Relaxed structures: Pm-3m TbHg(100) on Fm-3m LiCl(100)

1 cell of TbHg(100) on 1 of LiCl(100), with [001] along [011]; the film is strained by −2.7% and −2.7% in the plane and +3.5% along its normal. The learned potential PET-MAD placed the film on the substrate, for up to three pairs of terminations. DFT then relaxed up to 6 Å on each side of the interface, with the rest of the substrate held and the rest of the film rigid, and the same atoms of each slab alone.

The interface (8 Cl, 4 Hg, 8 Li and 4 Tb atoms), relaxed in r2SCAN+rVV10:
24
Lattice="3.5939 0 0 0 3.5939 0 0 0 48" pbc="T T F"
Cl 0.003 3.591 7.08
Li 1.8 1.8 7.256
Li 0.009 0.006 9.621
Cl 1.797 1.794 9.687
Cl 0 0 12.205
Li 1.797 1.797 12.205
Li 0 0 14.747
Cl 1.797 1.797 14.747
Cl 0 0 17.288
Li 1.797 1.797 17.288
Li 0 0 19.829
Cl 1.797 1.797 19.829
Li 1.796 1.795 22.347
Cl 3.593 3.593 22.385
Cl 1.795 1.795 24.932
Li 3.592 3.591 25.064
Tb 1.794 1.794 27.745
Hg 3.591 3.591 29.553
Tb 1.794 1.795 31.463
Hg 3.591 3.591 33.307
Tb 1.794 1.794 35.219
Hg 0.002 0.003 37.151
Tb 1.795 1.79 39.064
Hg 3.592 3.587 40.804

The strained slab of Pm-3m TbHg(100) alone (4 Hg and 4 Tb atoms), relaxed in r2SCAN+rVV10:
8
Lattice="3.5939 0 0 0 3.5939 0 0 0 26.88" pbc="T T F"
Tb 1.795 1.793 6.981
Hg 3.592 3.591 8.699
Tb 1.795 1.793 10.668
Hg 3.592 3.59 12.528
Tb 1.795 1.793 14.44
Hg 0.003 0.002 16.371
Tb 1.796 1.789 18.284
Hg 3.593 3.585 20.025

The interface (8 Cl, 4 Hg, 8 Li and 4 Tb atoms), relaxed in r2SCAN+rVV10:
24
Lattice="3.5939 0 0 0 3.5939 0 0 0 48" pbc="T T F"
Cl 0.003 3.591 6.846
Li 1.8 1.8 7.022
Li 0.009 0.006 9.387
Cl 1.797 1.794 9.453
Cl 0 0 11.971
Li 1.797 1.797 11.971
Li 0 0 14.512
Cl 1.797 1.797 14.512
Cl 0 0 17.054
Li 1.797 1.797 17.054
Li 0 0 19.595
Cl 1.797 1.797 19.595
Cl 0 0 22.128
Li 1.797 1.798 22.164
Li 3.593 0.001 24.63
Cl 1.797 1.797 24.691
Hg 1.797 1.807 27.919
Tb 0 0.009 29.753
Hg 1.797 1.807 31.668
Tb 3.593 0.01 33.593
Hg 1.796 1.807 35.504
Tb 3.592 0.005 37.376
Hg 1.796 1.808 39.386
Tb 0 0.003 41.163

The strained slab of Pm-3m TbHg(100) alone (4 Hg and 4 Tb atoms), relaxed in r2SCAN+rVV10:
8
Lattice="3.5939 0 0 0 3.5939 0 0 0 26.88" pbc="T T F"
Hg 1.792 1.809 6.811
Tb 3.59 0.012 8.609
Hg 1.792 1.811 10.527
Tb 3.588 0.013 12.448
Hg 1.792 1.81 14.36
Tb 3.588 0.008 16.231
Hg 1.791 1.811 18.242
Tb 3.589 0.006 20.018
